Relaxed surfaces of GaMn5 (C2/m)

Miller indices refer to the conventional cell with roughly a = 9.2 Å, b = 4.4 Å, c = 5.3 Å, beta = 125.3°. A slab's termination, or an adsorbate's site, needn't be the most stable one. Unless it was free, the lattice is the bulk crystal's, which may come from another functional.

A (310) slab (8 Ga and 40 Mn atoms), relaxed in RPBE:
48
Lattice="5.1543 0 0 -0.0831 14.4783 0 0 0 20.5518" pbc="T T F"
Ga 2.512 7.1 7.037
Ga 5.048 14.34 7.037
Mn 3.365 2.437 7.069
Mn 1.429 4.717 7.134
Mn 5.071 7.152 7.091
Mn 0.747 9.676 7.069
Mn 3.965 11.956 7.134
Mn 2.452 14.391 7.091
Mn 0.765 2.357 7.18
Mn 4.024 4.777 7.21
Mn 3.301 9.597 7.18
Mn 1.406 12.016 7.21
Mn 1.327 1.205 9.248
Mn 3.959 1.187 9.154
Mn 5.082 3.596 9.241
Mn 1.121 5.968 9.225
Mn 1.34 8.426 9.154
Mn 3.862 8.444 9.248
Mn 2.463 10.835 9.241
Mn 3.657 13.207 9.225
Ga 2.504 3.595 9.301
Mn 3.689 6.014 9.252
Ga 5.04 10.834 9.301
Mn 1.07 13.253 9.252
Mn 3.744 2.382 11.304
Mn 3.918 4.811 11.3
Mn 1.331 4.858 11.327
Mn 2.525 7.23 11.311
Ga 5.103 7.23 11.251
Mn 1.126 9.621 11.304
Mn 1.299 12.05 11.3
Mn 3.867 12.097 11.327
Ga 2.484 14.469 11.251
Mn 5.061 14.469 11.311
Mn 1.112 2.4 11.397
Mn 3.648 9.639 11.397
Mn 3.583 6.049 13.342
Mn 0.964 13.288 13.342
Mn 4.306 1.229 13.372
Mn 1.023 6.108 13.418
Mn 1.687 8.468 13.372
Mn 3.559 13.348 13.418
Mn 1.706 1.149 13.483
Mn 2.536 3.673 13.461
Ga 5.095 3.725 13.515
Mn 4.242 8.388 13.483
Mn 5.072 10.912 13.461
Ga 2.476 10.964 13.515

A (310) slab with C added as an adsorbate (1 C, 16 Ga and 80 Mn atoms, net moment 0.2 μB), relaxed in RPBE with the first 48 atoms held:
97
Lattice="10.3086 0 0 -0.0831 14.4783 0 0 0 20.5518" pbc="T T F"
Mn 3.365 2.437 5.819
Mn 8.519 2.437 5.819
Ga 2.512 7.1 5.787
Ga 7.666 7.1 5.787
Mn 5.071 7.152 5.841
Mn 10.225 7.152 5.841
Mn 0.747 9.676 5.819
Mn 5.901 9.676 5.819
Ga 5.048 14.34 5.787
Ga 10.202 14.34 5.787
Mn 2.452 14.391 5.841
Mn 7.606 14.391 5.841
Mn 0.765 2.357 5.93
Mn 5.92 2.357 5.93
Mn 1.429 4.717 5.884
Mn 6.583 4.717 5.884
Mn 3.301 9.597 5.93
Mn 8.455 9.597 5.93
Mn 3.965 11.956 5.884
Mn 9.119 11.956 5.884
Mn 4.024 4.777 5.96
Mn 9.179 4.777 5.96
Mn 1.406 12.016 5.96
Mn 6.56 12.016 5.96
Mn 3.959 1.187 7.904
Mn 9.113 1.187 7.904
Mn 1.34 8.426 7.904
Mn 6.494 8.426 7.904
Mn 1.327 1.205 7.998
Mn 6.481 1.205 7.998
Mn 5.082 3.596 7.991
Mn 10.236 3.596 7.991
Mn 1.121 5.968 7.975
Mn 3.689 6.014 8.002
Mn 6.275 5.968 7.975
Mn 8.843 6.014 8.002
Mn 3.862 8.444 7.998
Mn 9.017 8.444 7.998
Mn 2.463 10.835 7.991
Mn 7.617 10.835 7.991
Mn 3.657 13.207 7.975
Mn 8.811 13.207 7.975
Mn 1.07 13.253 8.002
Mn 6.225 13.253 8.002
Ga 2.504 3.595 8.051
Ga 7.658 3.595 8.051
Ga 5.04 10.834 8.051
Ga 10.194 10.834 8.051
Mn 3.745 2.391 10.045
Mn 8.876 2.416 10.029
Mn 3.921 4.816 10.045
Mn 9.07 4.819 10.037
Ga 5.097 7.235 10.004
Ga 10.25 7.232 9.998
Mn 1.135 9.607 10.036
Mn 6.296 9.611 10.043
Mn 1.314 12.011 10.029
Mn 6.45 12.037 10.041
Ga 2.505 14.459 10.026
Ga 7.636 14.466 10.032
Mn 1.12 2.422 10.146
Mn 6.254 2.393 10.148
Mn 1.329 4.869 10.07
Mn 6.489 4.857 10.077
Mn 2.52 7.229 10.05
Mn 7.671 7.229 10.057
Mn 3.654 9.634 10.133
Mn 3.882 12.092 10.079
Mn 9.015 12.083 10.087
Mn 5.069 14.457 10.083
Mn 8.815 9.629 10.151
Mn 10.222 14.467 10.21
Mn 4.216 1.245 12.124
Mn 9.178 1.445 12.113
Mn 8.709 6.036 12.079
Mn 3.553 6.053 12.08
Mn 1.654 8.442 12.109
Mn 6.816 8.461 12.129
Mn 1.183 13.069 12.06
Mn 6.189 13.242 12.101
Mn 6.74 1.137 12.242
Mn 1.632 1.153 12.225
Mn 7.652 3.647 12.205
Mn 2.514 3.668 12.2
Mn 0.993 6.096 12.157
Mn 6.152 6.105 12.163
Mn 4.207 8.406 12.235
Mn 9.365 8.363 12.238
Mn -0.036 10.876 12.211
Mn 5.117 10.894 12.196
Mn 3.615 13.316 12.188
Mn 8.765 13.288 12.228
Ga 5.073 3.723 12.263
Ga 10.228 3.735 12.258
Ga 2.539 10.89 12.289
Ga 7.671 10.934 12.263
C 0.056 0.004 12.396

A (310) slab (16 Ga and 80 Mn atoms), relaxed in RPBE with the first 48 atoms held:
96
Lattice="10.3086 0 0 -0.0831 14.4783 0 0 0 20.5518" pbc="T T F"
Mn 3.365 2.437 5.819
Mn 8.519 2.437 5.819
Ga 2.512 7.1 5.787
Ga 7.666 7.1 5.787
Mn 5.071 7.152 5.841
Mn 10.225 7.152 5.841
Mn 0.747 9.676 5.819
Mn 5.901 9.676 5.819
Ga 5.048 14.34 5.787
Ga 10.202 14.34 5.787
Mn 2.452 14.391 5.841
Mn 7.606 14.391 5.841
Mn 0.765 2.357 5.93
Mn 5.92 2.357 5.93
Mn 1.429 4.717 5.884
Mn 6.583 4.717 5.884
Mn 3.301 9.597 5.93
Mn 8.455 9.597 5.93
Mn 3.965 11.956 5.884
Mn 9.119 11.956 5.884
Mn 4.024 4.777 5.96
Mn 9.179 4.777 5.96
Mn 1.406 12.016 5.96
Mn 6.56 12.016 5.96
Mn 3.959 1.187 7.904
Mn 9.113 1.187 7.904
Mn 1.34 8.426 7.904
Mn 6.494 8.426 7.904
Mn 1.327 1.205 7.998
Mn 6.481 1.205 7.998
Mn 5.082 3.596 7.991
Mn 10.236 3.596 7.991
Mn 1.121 5.968 7.975
Mn 3.689 6.014 8.002
Mn 6.275 5.968 7.975
Mn 8.843 6.014 8.002
Mn 3.862 8.444 7.998
Mn 9.017 8.444 7.998
Mn 2.463 10.835 7.991
Mn 7.617 10.835 7.991
Mn 3.657 13.207 7.975
Mn 8.811 13.207 7.975
Mn 1.07 13.253 8.002
Mn 6.225 13.253 8.002
Ga 2.504 3.595 8.051
Ga 7.658 3.595 8.051
Ga 5.04 10.834 8.051
Ga 10.194 10.834 8.051
Mn 3.923 4.813 10.049
Ga 5.103 7.234 10.001
Ga 10.257 7.233 10
Ga 2.482 14.47 9.997
Ga 7.635 14.47 9.998
Mn 3.746 2.38 10.055
Mn 8.899 2.38 10.056
Mn 9.077 4.811 10.05
Mn 1.336 4.86 10.078
Mn 6.49 4.859 10.077
Mn 2.525 7.228 10.062
Mn 7.68 7.228 10.061
Mn 1.13 9.623 10.055
Mn 3.65 9.639 10.149
Mn 6.285 9.623 10.055
Mn 8.804 9.638 10.149
Mn 1.294 12.052 10.051
Mn 3.865 12.096 10.077
Mn 6.449 12.053 10.053
Mn 9.019 12.095 10.076
Mn 5.058 14.465 10.061
Mn 10.213 14.465 10.058
Mn 1.11 2.402 10.15
Mn 6.264 2.401 10.151
Mn 4.314 1.228 12.125
Mn 9.47 1.225 12.124
Mn 3.584 6.045 12.092
Mn 8.738 6.045 12.091
Mn 1.686 8.469 12.124
Mn 6.841 8.467 12.122
Mn 0.959 13.289 12.092
Mn 6.114 13.288 12.097
Mn 1.713 1.145 12.232
Mn 6.866 1.148 12.235
Mn 2.533 3.677 12.203
Mn 7.687 3.675 12.204
Mn 1.025 6.109 12.166
Mn 6.182 6.109 12.165
Mn 4.241 8.387 12.236
Mn 9.395 8.386 12.236
Mn 5.067 10.912 12.212
Mn 10.221 10.913 12.214
Mn 3.552 13.349 12.164
Mn 8.708 13.345 12.162
Ga 5.09 3.732 12.267
Ga 10.243 3.729 12.266
Ga 2.471 10.967 12.263
Ga 7.625 10.964 12.263

A (310) slab with O added as an adsorbate (16 Ga, 80 Mn and 1 O atoms, net moment 0.4 μB), relaxed in RPBE with the first 48 atoms held:
97
Lattice="10.3086 0 0 -0.0831 14.4783 0 0 0 20.5518" pbc="T T F"
Mn 3.365 2.437 5.819
Mn 8.519 2.437 5.819
Ga 2.512 7.1 5.787
Ga 7.666 7.1 5.787
Mn 5.071 7.152 5.841
Mn 10.225 7.152 5.841
Mn 0.747 9.676 5.819
Mn 5.901 9.676 5.819
Ga 5.048 14.34 5.787
Ga 10.202 14.34 5.787
Mn 2.452 14.391 5.841
Mn 7.606 14.391 5.841
Mn 0.765 2.357 5.93
Mn 5.92 2.357 5.93
Mn 1.429 4.717 5.884
Mn 6.583 4.717 5.884
Mn 3.301 9.597 5.93
Mn 8.455 9.597 5.93
Mn 3.965 11.956 5.884
Mn 9.119 11.956 5.884
Mn 4.024 4.777 5.96
Mn 9.179 4.777 5.96
Mn 1.406 12.016 5.96
Mn 6.56 12.016 5.96
Mn 3.959 1.187 7.904
Mn 9.113 1.187 7.904
Mn 1.34 8.426 7.904
Mn 6.494 8.426 7.904
Mn 1.327 1.205 7.998
Mn 6.481 1.205 7.998
Mn 5.082 3.596 7.991
Mn 10.236 3.596 7.991
Mn 1.121 5.968 7.975
Mn 3.689 6.014 8.002
Mn 6.275 5.968 7.975
Mn 8.843 6.014 8.002
Mn 3.862 8.444 7.998
Mn 9.017 8.444 7.998
Mn 2.463 10.835 7.991
Mn 7.617 10.835 7.991
Mn 3.657 13.207 7.975
Mn 8.811 13.207 7.975
Mn 1.07 13.253 8.002
Mn 6.225 13.253 8.002
Ga 2.504 3.595 8.051
Ga 7.658 3.595 8.051
Ga 5.04 10.834 8.051
Ga 10.194 10.834 8.051
Ga 2.568 0.001 10.003
Mn 8.896 2.366 10.036
Mn 9.045 4.798 10.027
Ga -0.036 7.219 10.048
Ga 5.122 7.228 10.008
Mn 1.127 9.63 10.036
Mn 1.298 12.059 10.047
Ga 7.635 14.467 10.003
Mn 1.128 2.387 10.135
Mn 3.71 2.411 10.095
Mn 6.267 2.384 10.117
Mn 3.925 4.832 10.085
Mn 6.488 4.85 10.069
Mn 1.286 4.858 10.073
Mn 2.546 7.218 10.071
Mn 7.693 7.222 10.071
Mn 3.655 9.644 10.133
Mn 6.281 9.625 10.054
Mn 3.859 12.098 10.072
Mn 6.451 12.055 10.054
Mn 9.019 12.092 10.076
Mn 5.057 14.471 10.061
Mn 10.213 14.466 10.051
Mn 8.812 9.629 10.151
Mn 4.295 1.219 12.122
Mn 9.451 1.207 12.106
Mn 8.809 6.018 12.083
Mn 1.655 8.507 12.07
Mn 6.816 8.478 12.12
Mn 0.963 13.303 12.083
Mn 6.122 13.306 12.097
Mn 1.711 1.172 12.241
Mn 6.856 1.176 12.224
Ga 5.18 3.661 12.234
Mn 7.734 3.669 12.201
Ga 10.262 3.678 12.194
Mn 3.694 6.109 12.188
Mn 6.219 6.095 12.158
Mn 4.214 8.417 12.189
Mn 5.075 10.933 12.211
Mn 10.23 10.916 12.211
Mn 3.558 13.349 12.167
Mn 8.71 13.338 12.164
Mn 2.585 3.757 12.278
Mn 1.089 6.114 12.262
Mn 9.352 8.396 12.266
Ga 2.479 10.974 12.26
Ga 7.636 10.961 12.265
O 2.459 5.38 13.348
